Relaxed structures from a DFT study of an adlayer of CH3 on Co/Si-terminated CoSi(100)

They can include metastable forms and reference structures, such as a clean host or a free molecule. Learned potentials proposed many of the starting structures, and made any amorphous part.

A slab (C8Co48H24Si48), relaxed in rev-vdW-DF2 with the first 48 atoms held:
128
Lattice="12.4992 0 0 -3.1248 9.3744 0 0 0 25" pbc="T T F"
Co 0 2.219 6
Co 6.25 2.219 6
Co 3.125 5.344 6
Co 9.374 5.344 6
Co 0 8.469 6
Co 6.25 8.469 6
Si 0.983 0 6.055
Si 7.232 0 6.055
Si 4.107 3.125 6.055
Si 10.357 3.125 6.055
Si 0.983 6.25 6.055
Si 7.232 6.25 6.055
Si 4.687 0.58 6.874
Si 10.937 0.58 6.874
Co 2.468 1.562 6.929
Co 8.718 1.562 6.929
Si 1.562 3.704 6.874
Si 7.812 3.704 6.874
Co -0.657 4.687 6.929
Co 5.593 4.687 6.929
Si -1.562 6.829 6.874
Si 4.687 6.829 6.874
Co 2.468 7.812 6.929
Co 8.718 7.812 6.929
Co 4.687 2.468 8.21
Co 10.937 2.468 8.21
Co 1.562 5.593 8.21
Co 7.812 5.593 8.21
Co -1.562 8.718 8.21
Co 4.687 8.718 8.21
Si 0.58 1.562 8.264
Si 6.829 1.562 8.264
Si 3.704 4.687 8.264
Si 9.954 4.687 8.264
Si 0.58 7.812 8.264
Si 6.829 7.812 8.264
Co 5.344 0 9.139
Co 11.594 0 9.139
Si 3.125 0.983 9.084
Si 9.374 0.983 9.084
Co 2.219 3.125 9.139
Co 8.469 3.125 9.139
Si 0 4.107 9.084
Si 6.25 4.107 9.084
Co -0.906 6.25 9.139
Co 5.344 6.25 9.139
Si 3.125 7.232 9.084
Si 9.374 7.232 9.084
Co 0.011 2.224 10.418
Co 6.273 2.223 10.418
Co 9.397 5.346 10.411
Co 3.144 5.352 10.404
Co 0.017 8.481 10.404
Co 6.26 8.492 10.416
Si 0.981 0.004 10.499
Si 7.229 0.001 10.501
Si 4.111 3.117 10.479
Si 10.355 3.092 10.519
Si 0.984 6.243 10.473
Si 7.233 6.254 10.469
Si 4.69 0.564 11.319
Si 10.95 0.56 11.341
Co 2.479 1.547 11.329
Si 1.574 3.667 11.317
Si 7.831 3.678 11.31
Co 5.613 4.639 11.33
Si -1.534 6.808 11.307
Si 4.69 6.803 11.317
Co 2.47 7.775 11.345
Co 8.746 7.77 11.337
Co 8.734 1.528 11.389
Co -0.642 4.623 11.353
Co 1.584 5.567 12.528
Co 7.847 5.603 12.524
Co 10.984 2.449 12.64
Co 4.742 2.49 12.559
Co -1.499 8.74 12.578
Co 4.677 8.698 12.577
Si 3.691 4.69 12.77
Si 9.953 4.675 12.763
Si 0.594 7.762 12.776
Si 6.804 7.84 12.759
Si 0.62 1.546 12.915
Si 6.864 1.546 12.86
Co -0.891 6.168 13.403
Co 5.394 6.171 13.378
Co 2.233 9.295 13.403
Co 8.513 9.286 13.407
Co 2.277 3.016 13.513
Co 8.534 3.067 13.483
Si 3.239 0.943 13.586
Si 0.143 4.036 13.608
Si 6.393 4.045 13.571
Si 9.509 7.158 13.561
Si 3.251 7.151 13.713
Si 9.499 0.904 13.767
C 4.129 0.35 15.215
C 5.769 4.839 15.214
C -0.482 4.853 15.237
H -0.949 5.914 15.158
H 5.386 5.927 15.151
C 8.899 7.894 15.24
H 8.533 8.987 15.205
H 2.088 9.342 15.168
C 8.719 3.522 15.416
C 2.321 3.136 15.509
C 9.006 0.413 15.564
H 8.721 4.608 15.599
C 2.833 6.87 15.57
H -1.266 4.274 15.738
H 4.942 4.291 15.683
H 8.07 7.336 15.698
H 5.969 8.696 15.67
H 0.439 8.921 15.707
H 7.968 0.704 15.782
H 3.349 2.93 15.842
H 9.663 3.099 15.787
H 1.757 6.973 15.77
H 4.219 1.226 15.87
H 2.061 4.144 15.851
H 6.617 4.92 15.907
H 0.366 5.01 15.914
H 3.151 5.867 15.886
H 9.763 7.939 15.919
H 1.648 2.416 16.003
H 7.897 3.065 15.988
H 3.379 7.613 16.175
H 9.672 0.901 16.292

A slab (C10Co48H30Si48), relaxed in rev-vdW-DF2 with the first 48 atoms held:
136
Lattice="12.4992 0 0 -3.1248 9.3744 0 0 0 25" pbc="T T F"
Co 0 2.219 6
Co 6.25 2.219 6
Co 3.125 5.344 6
Co 9.374 5.344 6
Co 0 8.469 6
Co 6.25 8.469 6
Si 0.983 0 6.055
Si 7.232 0 6.055
Si 4.107 3.125 6.055
Si 10.357 3.125 6.055
Si 0.983 6.25 6.055
Si 7.232 6.25 6.055
Si 4.687 0.58 6.874
Si 10.937 0.58 6.874
Co 2.468 1.562 6.929
Co 8.718 1.562 6.929
Si 1.562 3.704 6.874
Si 7.812 3.704 6.874
Co -0.657 4.687 6.929
Co 5.593 4.687 6.929
Si -1.562 6.829 6.874
Si 4.687 6.829 6.874
Co 2.468 7.812 6.929
Co 8.718 7.812 6.929
Co 4.687 2.468 8.21
Co 10.937 2.468 8.21
Co 1.562 5.593 8.21
Co 7.812 5.593 8.21
Co -1.562 8.718 8.21
Co 4.687 8.718 8.21
Si 0.58 1.562 8.264
Si 6.829 1.562 8.264
Si 3.704 4.687 8.264
Si 9.954 4.687 8.264
Si 0.58 7.812 8.264
Si 6.829 7.812 8.264
Co 5.344 0 9.139
Co 11.594 0 9.139
Si 3.125 0.983 9.084
Si 9.374 0.983 9.084
Co 2.219 3.125 9.139
Co 8.469 3.125 9.139
Si 0 4.107 9.084
Si 6.25 4.107 9.084
Co -0.906 6.25 9.139
Co 5.344 6.25 9.139
Si 3.125 7.232 9.084
Si 9.374 7.232 9.084
Co 0.027 2.24 10.404
Co 6.277 2.24 10.404
Co 3.138 5.359 10.412
Co 9.388 5.359 10.412
Co 0.016 8.467 10.426
Co 6.266 8.467 10.426
Si 4.11 3.131 10.475
Si 10.36 3.131 10.475
Si 0.974 6.248 10.495
Si 7.224 6.248 10.495
Si -2.141 9.354 10.499
Si 4.109 9.354 10.499
Si 4.719 0.544 11.302
Si 10.968 0.544 11.302
Co 2.487 1.503 11.335
Co 8.736 1.503 11.335
Si 1.585 3.675 11.307
Si 7.835 3.676 11.307
Si -1.561 6.821 11.337
Si 4.689 6.821 11.337
Co 2.499 7.771 11.343
Co 8.749 7.771 11.343
Co -0.662 4.667 11.398
Co 5.587 4.667 11.398
Co 4.722 2.443 12.513
Co 10.972 2.443 12.513
Co 1.555 5.575 12.561
Co 7.805 5.576 12.561
Co -1.529 8.728 12.603
Co 4.72 8.728 12.603
Si 0.579 1.567 12.769
Si 6.829 1.567 12.769
Si 3.695 4.721 12.779
Si 9.944 4.721 12.779
Si 0.641 7.812 12.819
Si 6.89 7.812 12.819
Co 2.284 3.048 13.372
Co 8.534 3.047 13.372
Co -0.872 6.279 13.471
Co 5.377 6.28 13.471
Co 2.295 9.262 13.476
Co 8.545 9.262 13.476
Si 3.284 0.913 13.576
Si 9.534 0.912 13.576
Si 0.149 4.01 13.629
Si 6.399 4.011 13.629
Si 3.124 7.096 13.793
Si 9.374 7.096 13.793
H 2.267 2.807 15.141
H 8.517 2.804 15.141
C 2.65 1.717 15.212
C 8.9 1.715 15.213
C -0.665 7.275 15.182
C 5.577 7.278 15.182
H 0.356 7.633 15.364
H 6.594 7.649 15.361
H -1.338 8.105 15.43
H 4.896 8.1 15.433
C 5.509 0.183 15.453
C 11.76 0.178 15.454
C -0.336 3.924 15.488
C 5.918 3.927 15.489
H 1.641 6.264 15.65
C 2.719 6.441 15.565
C 8.97 6.445 15.566
H 1.817 1.176 15.679
H 8.069 1.173 15.679
H 11.657 1.246 15.673
H 5.407 1.251 15.671
H 4.854 4.116 15.687
H 11.099 4.114 15.684
H 3.223 5.473 15.696
H 9.449 5.462 15.687
H 7.889 6.297 15.666
H -0.097 2.911 15.845
H 6.16 2.916 15.848
H -2.887 9.22 15.835
H 3.36 9.224 15.836
H 3.488 1.801 15.916
H 9.739 1.8 15.915
H -0.881 6.432 15.859
H 5.371 6.432 15.859
H 1.607 9.018 16.016
H 7.86 9.012 16.016
H 0.276 4.635 16.061
H 6.531 4.641 16.058
H 3.028 7.122 16.368
H 9.308 7.114 16.367

A slab (C10Co48H30Si48), relaxed in rev-vdW-DF2 with the first 48 atoms held:
136
Lattice="12.4992 0 0 -3.1248 9.3744 0 0 0 25" pbc="T T F"
Co 0 2.219 6
Co 6.25 2.219 6
Co 3.125 5.344 6
Co 9.374 5.344 6
Co 0 8.469 6
Co 6.25 8.469 6
Si 0.983 0 6.055
Si 7.232 0 6.055
Si 4.107 3.125 6.055
Si 10.357 3.125 6.055
Si 0.983 6.25 6.055
Si 7.232 6.25 6.055
Si 4.687 0.58 6.874
Si 10.937 0.58 6.874
Co 2.468 1.562 6.929
Co 8.718 1.562 6.929
Si 1.562 3.704 6.874
Si 7.812 3.704 6.874
Co -0.657 4.687 6.929
Co 5.593 4.687 6.929
Si -1.562 6.829 6.874
Si 4.687 6.829 6.874
Co 2.468 7.812 6.929
Co 8.718 7.812 6.929
Co 4.687 2.468 8.21
Co 10.937 2.468 8.21
Co 1.562 5.593 8.21
Co 7.812 5.593 8.21
Co -1.562 8.718 8.21
Co 4.687 8.718 8.21
Si 0.58 1.562 8.264
Si 6.829 1.562 8.264
Si 3.704 4.687 8.264
Si 9.954 4.687 8.264
Si 0.58 7.812 8.264
Si 6.829 7.812 8.264
Co 5.344 0 9.139
Co 11.594 0 9.139
Si 3.125 0.983 9.084
Si 9.374 0.983 9.084
Co 2.219 3.125 9.139
Co 8.469 3.125 9.139
Si 0 4.107 9.084
Si 6.25 4.107 9.084
Co -0.906 6.25 9.139
Co 5.344 6.25 9.139
Si 3.125 7.232 9.084
Si 9.374 7.232 9.084
Co 0.009 2.234 10.403
Co 6.282 2.24 10.413
Co 9.388 5.346 10.422
Co 3.139 5.354 10.417
Co 0.034 8.47 10.404
Co 6.255 8.485 10.425
Si 4.108 3.129 10.475
Si 10.35 3.123 10.495
Si 0.981 6.233 10.502
Si 7.226 6.239 10.501
Si -2.137 9.364 10.467
Si 4.103 9.37 10.508
Si 4.722 0.534 11.302
Si 10.954 0.565 11.301
Co 2.488 1.504 11.325
Si 1.567 3.673 11.321
Si 7.832 3.697 11.326
Co -0.641 4.654 11.339
Si -1.531 6.8 11.309
Si 4.685 6.812 11.323
Co 8.748 7.757 11.329
Co 8.714 1.538 11.402
Co 5.615 4.65 11.386
Co 2.484 7.761 11.36
Co 4.716 2.429 12.507
Co -1.496 8.713 12.52
Co 10.939 2.467 12.57
Co 1.564 5.555 12.587
Co 7.85 5.613 12.594
Co 4.689 8.703 12.595
Si 0.566 1.609 12.738
Si 6.837 1.571 12.824
Si 3.706 4.71 12.793
Si 10.02 4.683 12.814
Si 0.621 7.771 12.834
Si 6.835 7.86 12.763
Co 2.287 3.032 13.369
Co 5.451 6.206 13.43
Co 8.541 9.309 13.355
Si 3.27 0.875 13.537
Co 8.517 3.139 13.464
Co -0.86 6.158 13.486
Co 2.286 9.262 13.479
Si 9.533 7.191 13.579
Si 9.546 0.909 13.679
Si 6.332 3.982 13.684
Si 0.112 4.023 13.785
Si 3.224 7.101 13.769
H 8.563 9.166 15.107
C 2.572 1.586 15.181
H 2.252 2.687 15.15
C 8.686 4.028 15.242
C 9.008 8.101 15.205
C 5.681 6.777 15.312
H 8.248 5.024 15.394
C 5.429 0.122 15.455
C 5.719 3.702 15.484
H 4.623 3.752 15.539
H 9.755 4.093 15.477
C -0.83 6.512 15.456
C 2.708 6.542 15.532
C 9.213 0.922 15.574
H 1.691 1.046 15.551
C -0.14 3.494 15.623
H 2.931 5.469 15.636
H 6.73 6.619 15.593
H -0.675 7.587 15.644
H 5.381 7.8 15.557
H 5.242 1.162 15.734
H -0.151 2.396 15.678
H 1.632 6.691 15.656
H 8.161 1.081 15.843
H 6.049 2.702 15.792
H 8.26 7.578 15.812
H -2.585 8.264 15.8
H 3.296 9.209 15.833
H 3.362 1.585 15.943
H 8.206 3.322 15.935
H 0 5.961 15.908
H 5.059 6.089 15.892
H 1.548 8.866 15.944
H 9.824 1.722 16.015
H -1.75 6.192 15.968
H 6.416 9.338 15.999
H -1.068 3.878 16.062
H 0.694 3.873 16.235
H 6.149 4.431 16.179
H 3.225 7.102 16.321

A slab (C10Co48H30Si48), relaxed in rev-vdW-DF2 with the first 48 atoms held:
136
Lattice="12.4992 0 0 -3.1248 9.3744 0 0 0 25" pbc="T T F"
Co 0 2.219 6
Co 6.25 2.219 6
Co 3.125 5.344 6
Co 9.374 5.344 6
Co 0 8.469 6
Co 6.25 8.469 6
Si 0.983 0 6.055
Si 7.232 0 6.055
Si 4.107 3.125 6.055
Si 10.357 3.125 6.055
Si 0.983 6.25 6.055
Si 7.232 6.25 6.055
Si 4.687 0.58 6.874
Si 10.937 0.58 6.874
Co 2.468 1.562 6.929
Co 8.718 1.562 6.929
Si 1.562 3.704 6.874
Si 7.812 3.704 6.874
Co -0.657 4.687 6.929
Co 5.593 4.687 6.929
Si -1.562 6.829 6.874
Si 4.687 6.829 6.874
Co 2.468 7.812 6.929
Co 8.718 7.812 6.929
Co 4.687 2.468 8.21
Co 10.937 2.468 8.21
Co 1.562 5.593 8.21
Co 7.812 5.593 8.21
Co -1.562 8.718 8.21
Co 4.687 8.718 8.21
Si 0.58 1.562 8.264
Si 6.829 1.562 8.264
Si 3.704 4.687 8.264
Si 9.954 4.687 8.264
Si 0.58 7.812 8.264
Si 6.829 7.812 8.264
Co 5.344 0 9.139
Co 11.594 0 9.139
Si 3.125 0.983 9.084
Si 9.374 0.983 9.084
Co 2.219 3.125 9.139
Co 8.469 3.125 9.139
Si 0 4.107 9.084
Si 6.25 4.107 9.084
Co -0.906 6.25 9.139
Co 5.344 6.25 9.139
Si 3.125 7.232 9.084
Si 9.374 7.232 9.084
Co 0.035 2.23 10.402
Co 6.255 2.24 10.423
Co 9.387 5.347 10.4
Co 3.144 5.359 10.425
Co 0.023 8.479 10.414
Co 6.26 8.468 10.418
Si 0.988 0.003 10.468
Si 4.1 3.126 10.509
Si 10.364 3.116 10.468
Si 0.984 6.244 10.494
Si 7.225 6.236 10.503
Si 4.098 9.359 10.501
Si 10.968 0.541 11.303
Si 4.69 0.563 11.319
Co 8.738 1.502 11.328
Si 1.578 3.672 11.325
Si 7.832 3.689 11.309
Si -1.562 6.802 11.304
Si 4.702 6.818 11.324
Co 8.728 7.784 11.305
Co 2.482 1.523 11.356
Co -0.639 4.639 11.351
Co 5.609 4.658 11.399
Co 2.489 7.769 11.384
Co 10.986 2.426 12.509
Co -1.547 8.712 12.523
Co 4.692 2.458 12.589
Co 1.564 5.56 12.569
Co 7.86 5.603 12.599
Co 4.718 8.725 12.595
Si 9.979 4.655 12.746
Si 0.603 1.546 12.828
Si 6.831 1.61 12.76
Si 3.711 4.717 12.822
Si 0.597 7.833 12.809
Si 6.879 7.812 12.824
Co 8.543 3.042 13.36
Co -0.876 6.178 13.383
Co 5.431 6.229 13.448
Co 2.318 9.329 13.431
Co 2.312 3.029 13.461
Co 8.505 9.242 13.503
Si 9.516 0.908 13.573
Si 9.465 7.173 13.576
Si 3.231 0.852 13.732
Si 0.124 3.996 13.698
Si 6.442 4.04 13.716
Si 3.24 7.119 13.722
H 8.591 2.859 15.121
H -1.036 6.212 15.143
C 8.984 1.776 15.207
C -2.124 6.576 15.189
C 5.591 0.502 15.331
C 5.753 6.99 15.27
C 2.435 3.345 15.417
C 2.634 0.328 15.483
C -0.516 3.767 15.498
H 10.891 3.858 15.528
H 6.823 6.912 15.512
H 5.426 8.024 15.451
C 8.405 9.333 15.504
H 1.545 0.435 15.551
H 6.642 0.37 15.622
H 5.27 1.521 15.569
C 6.198 3.952 15.62
C 2.718 6.851 15.55
H -0.223 8.646 15.631
H 3.482 3.198 15.716
H 2.11 4.343 15.721
H 9.814 5.763 15.669
H 1.623 6.899 15.652
H 11.731 1.002 15.782
H 8.2 1.259 15.771
H 9.876 1.891 15.832
H 1.816 2.612 15.946
H -0.236 2.772 15.869
H 3.063 5.859 15.863
H 5.185 6.327 15.935
H -2.039 7.441 15.859
H 7.439 9.043 15.937
H 1.859 9.178 15.914
H 6.481 2.96 15.991
H 5.178 4.178 15.955
H 9.17 8.709 15.981
H 6.881 4.697 16.055
H -0.076 4.513 16.176
H 3.178 7.597 16.208
H 3.1 0.927 16.274

A slab (C10Co48H30Si48), relaxed in rev-vdW-DF2 with the first 48 atoms held:
136
Lattice="12.4992 0 0 -3.1248 9.3744 0 0 0 25" pbc="T T F"
Co 0 2.219 6
Co 6.25 2.219 6
Co 3.125 5.344 6
Co 9.374 5.344 6
Co 0 8.469 6
Co 6.25 8.469 6
Si 0.983 0 6.055
Si 7.232 0 6.055
Si 4.107 3.125 6.055
Si 10.357 3.125 6.055
Si 0.983 6.25 6.055
Si 7.232 6.25 6.055
Si 4.687 0.58 6.874
Si 10.937 0.58 6.874
Co 2.468 1.562 6.929
Co 8.718 1.562 6.929
Si 1.562 3.704 6.874
Si 7.812 3.704 6.874
Co -0.657 4.687 6.929
Co 5.593 4.687 6.929
Si -1.562 6.829 6.874
Si 4.687 6.829 6.874
Co 2.468 7.812 6.929
Co 8.718 7.812 6.929
Co 4.687 2.468 8.21
Co 10.937 2.468 8.21
Co 1.562 5.593 8.21
Co 7.812 5.593 8.21
Co -1.562 8.718 8.21
Co 4.687 8.718 8.21
Si 0.58 1.562 8.264
Si 6.829 1.562 8.264
Si 3.704 4.687 8.264
Si 9.954 4.687 8.264
Si 0.58 7.812 8.264
Si 6.829 7.812 8.264
Co 5.344 0 9.139
Co 11.594 0 9.139
Si 3.125 0.983 9.084
Si 9.374 0.983 9.084
Co 2.219 3.125 9.139
Co 8.469 3.125 9.139
Si 0 4.107 9.084
Si 6.25 4.107 9.084
Co -0.906 6.25 9.139
Co 5.344 6.25 9.139
Si 3.125 7.232 9.084
Si 9.374 7.232 9.084
Co 0.016 2.218 10.425
Co 6.266 2.217 10.426
Co 3.152 5.364 10.404
Co 9.401 5.364 10.404
Co 0.013 8.484 10.412
Co 6.263 8.484 10.412
Si 4.109 3.104 10.499
Si 10.358 3.104 10.499
Si 0.985 6.255 10.475
Si 7.235 6.255 10.475
Si -2.151 9.373 10.494
Si 4.099 9.373 10.495
Si 4.689 0.571 11.337
Si 10.939 0.57 11.337
Co 2.499 1.521 11.343
Co 8.749 1.52 11.343
Si 1.594 3.668 11.302
Si 7.844 3.668 11.302
Co -0.638 4.627 11.335
Co 5.612 4.627 11.335
Si -1.54 6.8 11.307
Si 4.71 6.8 11.307
Co 2.463 7.791 11.398
Co 8.712 7.791 11.398
Co 1.597 5.567 12.513
Co 7.847 5.567 12.513
Co 4.72 2.478 12.604
Co 10.971 2.477 12.603
Co -1.569 8.7 12.56
Co 4.68 8.699 12.562
Si 0.641 1.562 12.82
Si 6.89 1.562 12.82
Si 3.704 4.692 12.769
Si 9.954 4.691 12.769
Si 0.57 7.845 12.779
Si 6.82 7.845 12.778
Co -0.84 6.172 13.372
Co 5.41 6.171 13.371
Co 5.378 0.029 13.471
Co 11.628 0.028 13.471
Co 2.295 3.013 13.476
Co 8.545 3.011 13.476
Si 0.159 4.037 13.576
Si 6.41 4.036 13.577
Si 3.275 7.134 13.63
Si 9.524 7.135 13.629
Si 3.125 0.847 13.793
Si 9.376 0.845 13.793
H -0.858 5.93 15.141
H 5.393 5.93 15.141
C 5.581 1.021 15.185
C 11.836 1.024 15.183
C -0.477 4.839 15.212
C 5.778 4.841 15.213
H 0.354 1.392 15.361
H 6.602 1.375 15.37
H 11.156 1.847 15.435
H 4.91 1.854 15.431
C 2.385 3.308 15.453
C 8.633 3.299 15.454
C 2.792 7.046 15.489
C 9.04 7.045 15.489
H 1.641 0.014 15.648
C 2.718 0.192 15.565
C 8.974 0.189 15.565
H 7.896 0.017 15.655
H -1.311 4.298 15.676
H 4.947 4.298 15.682
H 2.282 4.376 15.671
H 8.531 4.367 15.676
H 1.724 7.22 15.684
H 7.977 7.241 15.686
H 0.099 8.599 15.697
H 6.349 8.593 15.693
H 3.362 2.975 15.834
H 9.61 2.966 15.836
H 3.047 6.039 15.85
H 9.273 6.03 15.841
H 5.359 0.179 15.862
H 11.631 0.177 15.858
H 0.36 4.923 15.916
H 6.618 4.927 15.914
H 1.61 2.767 16.017
H 7.856 2.758 16.015
H 3.392 7.769 16.06
H 9.657 7.751 16.063
H 3.026 0.874 16.367
H 9.29 0.867 16.368

A slab (C12Co48H36Si48), relaxed in rev-vdW-DF2 with the first 48 atoms held:
144
Lattice="12.4992 0 0 -3.1248 9.3744 0 0 0 25" pbc="T T F"
Co 0 2.219 6
Co 6.25 2.219 6
Co 3.125 5.344 6
Co 9.374 5.344 6
Co 0 8.469 6
Co 6.25 8.469 6
Si 0.983 0 6.055
Si 7.232 0 6.055
Si 4.107 3.125 6.055
Si 10.357 3.125 6.055
Si 0.983 6.25 6.055
Si 7.232 6.25 6.055
Si 4.687 0.58 6.874
Si 10.937 0.58 6.874
Co 2.468 1.562 6.929
Co 8.718 1.562 6.929
Si 1.562 3.704 6.874
Si 7.812 3.704 6.874
Co -0.657 4.687 6.929
Co 5.593 4.687 6.929
Si -1.562 6.829 6.874
Si 4.687 6.829 6.874
Co 2.468 7.812 6.929
Co 8.718 7.812 6.929
Co 4.687 2.468 8.21
Co 10.937 2.468 8.21
Co 1.562 5.593 8.21
Co 7.812 5.593 8.21
Co -1.562 8.718 8.21
Co 4.687 8.718 8.21
Si 0.58 1.562 8.264
Si 6.829 1.562 8.264
Si 3.704 4.687 8.264
Si 9.954 4.687 8.264
Si 0.58 7.812 8.264
Si 6.829 7.812 8.264
Co 5.344 0 9.139
Co 11.594 0 9.139
Si 3.125 0.983 9.084
Si 9.374 0.983 9.084
Co 2.219 3.125 9.139
Co 8.469 3.125 9.139
Si 0 4.107 9.084
Si 6.25 4.107 9.084
Co -0.906 6.25 9.139
Co 5.344 6.25 9.139
Si 3.125 7.232 9.084
Si 9.374 7.232 9.084
Co 0.019 2.228 10.422
Co 6.269 2.228 10.422
Co 3.145 5.36 10.411
Co 9.394 5.36 10.411
Co 0.008 8.477 10.414
Co 6.258 8.477 10.414
Si 0.975 0.001 10.483
Si 7.224 0.001 10.482
Si 4.109 3.117 10.503
Si 10.359 3.117 10.503
Si 0.979 6.232 10.494
Si 7.229 6.232 10.494
Si 4.701 0.562 11.317
Si 10.95 0.562 11.317
Co 2.502 1.517 11.334
Co 8.752 1.517 11.334
Si 1.584 3.671 11.311
Si 7.834 3.671 11.311
Si -1.545 6.806 11.295
Si 4.705 6.806 11.295
Co -0.642 4.642 11.358
Co 5.607 4.642 11.358
Co 2.473 7.766 11.4
Co 8.722 7.766 11.4
Co 4.726 2.451 12.584
Co 10.977 2.451 12.584
Co 1.581 5.537 12.559
Co 7.831 5.537 12.559
Co -1.572 8.716 12.552
Co 4.678 8.716 12.551
Si 0.559 7.855 12.736
Si 6.808 7.855 12.736
Si 0.633 1.606 12.819
Si 6.883 1.607 12.818
Si 3.746 4.687 12.81
Si 9.996 4.686 12.81
Co 2.376 2.999 13.42
Co 8.626 2.998 13.421
Co -0.857 6.196 13.428
Co 5.393 6.196 13.427
Co 2.306 9.358 13.425
Co 8.556 9.357 13.426
Si 3.258 7.083 13.6
Si 9.507 7.082 13.602
Si 3.192 0.829 13.796
Si 9.443 0.829 13.797
Si 0.213 4.021 13.77
Si 6.463 4.021 13.771
C 5.809 0.91 15.127
C 12.058 0.907 15.13
H 0.559 1.344 15.229
H 6.811 1.342 15.229
C 2.788 3.414 15.323
C 9.042 3.411 15.324
C -1.024 6.704 15.344
C 5.225 6.7 15.343
C 2.384 7.122 15.311
C 8.633 7.118 15.313
H 1.443 7.674 15.258
H 7.693 7.67 15.261
H 5.1 1.673 15.446
H 11.347 1.666 15.454
H -1.33 7.73 15.536
H 4.919 7.726 15.538
H 10.043 3.044 15.554
H 3.791 3.051 15.554
H 2.761 4.484 15.556
H 9.02 4.482 15.555
H 2.127 6.086 15.57
H 8.377 6.082 15.571
C 2.928 0.438 15.67
C 9.175 0.434 15.67
C -0.083 3.988 15.67
C 6.169 3.987 15.671
H -0.005 6.569 15.716
H 6.244 6.565 15.716
H 5.737 0.048 15.804
H 11.994 0.042 15.804
H 1.869 0.294 15.91
H 8.117 0.282 15.905
H -1.112 4.223 15.941
H 5.14 4.22 15.944
H -1.689 6.03 15.893
H 4.56 6.025 15.891
H 2.082 2.9 15.983
H 8.334 2.901 15.984
H 0.336 8.9 15.952
H 6.589 8.899 15.952
H 0.188 3.028 16.112
H 6.442 3.027 16.112
H 0.563 4.753 16.116
H 6.816 4.752 16.117
H 2.998 7.548 16.111
H 9.248 7.544 16.113
H 3.303 1.246 16.304
H 9.542 1.244 16.306

A slab (C12Co48H36Si48), relaxed in rev-vdW-DF2 with the first 48 atoms held:
144
Lattice="12.4992 0 0 -3.1248 9.3744 0 0 0 25" pbc="T T F"
Co 0 2.219 6
Co 6.25 2.219 6
Co 3.125 5.344 6
Co 9.374 5.344 6
Co 0 8.469 6
Co 6.25 8.469 6
Si 0.983 0 6.055
Si 7.232 0 6.055
Si 4.107 3.125 6.055
Si 10.357 3.125 6.055
Si 0.983 6.25 6.055
Si 7.232 6.25 6.055
Si 4.687 0.58 6.874
Si 10.937 0.58 6.874
Co 2.468 1.562 6.929
Co 8.718 1.562 6.929
Si 1.562 3.704 6.874
Si 7.812 3.704 6.874
Co -0.657 4.687 6.929
Co 5.593 4.687 6.929
Si -1.562 6.829 6.874
Si 4.687 6.829 6.874
Co 2.468 7.812 6.929
Co 8.718 7.812 6.929
Co 4.687 2.468 8.21
Co 10.937 2.468 8.21
Co 1.562 5.593 8.21
Co 7.812 5.593 8.21
Co -1.562 8.718 8.21
Co 4.687 8.718 8.21
Si 0.58 1.562 8.264
Si 6.829 1.562 8.264
Si 3.704 4.687 8.264
Si 9.954 4.687 8.264
Si 0.58 7.812 8.264
Si 6.829 7.812 8.264
Co 5.344 0 9.139
Co 11.594 0 9.139
Si 3.125 0.983 9.084
Si 9.374 0.983 9.084
Co 2.219 3.125 9.139
Co 8.469 3.125 9.139
Si 0 4.107 9.084
Si 6.25 4.107 9.084
Co -0.906 6.25 9.139
Co 5.344 6.25 9.139
Si 3.125 7.232 9.084
Si 9.374 7.232 9.084
Co 0.015 2.226 10.41
Co 6.265 2.225 10.41
Co 3.14 5.356 10.417
Co 9.39 5.356 10.417
Co 0.021 8.494 10.401
Co 6.27 8.494 10.401
Si 4.104 3.118 10.476
Si 10.354 3.118 10.476
Si 0.981 6.267 10.512
Si 7.23 6.267 10.511
Si -2.145 9.358 10.508
Si 4.105 9.358 10.508
Si 4.709 0.547 11.309
Si 10.959 0.547 11.309
Si 1.575 3.683 11.298
Si 7.825 3.683 11.298
Co -0.616 4.639 11.336
Co 5.634 4.639 11.336
Si -1.551 6.816 11.299
Si 4.699 6.816 11.299
Co 2.474 1.523 11.394
Co 8.724 1.522 11.394
Co 2.463 7.782 11.376
Co 8.712 7.782 11.376
Co 4.69 2.457 12.54
Co 10.939 2.457 12.54
Co 1.603 5.563 12.574
Co 7.852 5.563 12.574
Co -1.491 8.665 12.574
Co 4.758 8.665 12.574
Si 3.745 4.723 12.745
Si 9.995 4.724 12.745
Si 0.582 1.602 12.751
Si 6.832 1.602 12.751
Si 0.682 7.821 13.083
Si 6.931 7.821 13.082
Co -0.78 6.131 13.341
Co 5.47 6.13 13.34
Co 2.28 3.138 13.425
Co 8.529 3.139 13.423
Co 2.331 9.334 13.461
Co 8.581 9.333 13.461
Si 3.287 0.877 13.597
Si 9.536 0.877 13.597
Si 0.043 3.909 13.722
Si 6.293 3.909 13.721
Si 3.325 7.244 13.784
Si 9.574 7.243 13.784
C 0.212 6.975 14.918
C 6.464 6.971 14.917
C 2.546 4.121 15.119
C 8.797 4.118 15.118
H -0.649 6.272 15.118
H 5.601 6.27 15.116
H 3.576 4.461 15.236
H 9.826 4.459 15.237
H 7.343 6.504 15.349
C 5.421 0.365 15.415
C 11.674 0.365 15.414
C 2.535 1.019 15.367
C 8.784 1.014 15.367
H 1.561 1.516 15.361
H 7.81 1.51 15.363
H 1.902 4.962 15.376
H 8.152 4.957 15.379
H 1.092 6.51 15.352
H -0.042 7.881 15.473
H 6.213 7.877 15.474
H 5.15 1.401 15.612
H 11.402 1.401 15.613
C -0.327 3.705 15.611
C 5.923 3.703 15.611
C 3.438 7.043 15.721
C 9.686 7.042 15.721
H 2.355 0.008 15.757
H 8.606 0.003 15.757
H 0.183 0.199 15.798
H 6.43 0.198 15.798
H 2.363 3.319 15.845
H 8.615 3.314 15.842
H 4.888 3.39 15.778
H 11.138 3.389 15.779
H 0.322 2.926 16.032
H 6.57 2.923 16.03
H -2.114 7.827 16.037
H 4.138 7.828 16.036
H 1.61 9.09 15.973
H 7.864 9.089 15.974
H 3.207 1.538 16.058
H 9.457 1.533 16.058
H 3.842 6.083 16.053
H 10.09 6.081 16.053
H -0.15 4.623 16.188
H 6.102 4.62 16.188
H 2.506 7.231 16.264
H 8.754 7.229 16.263
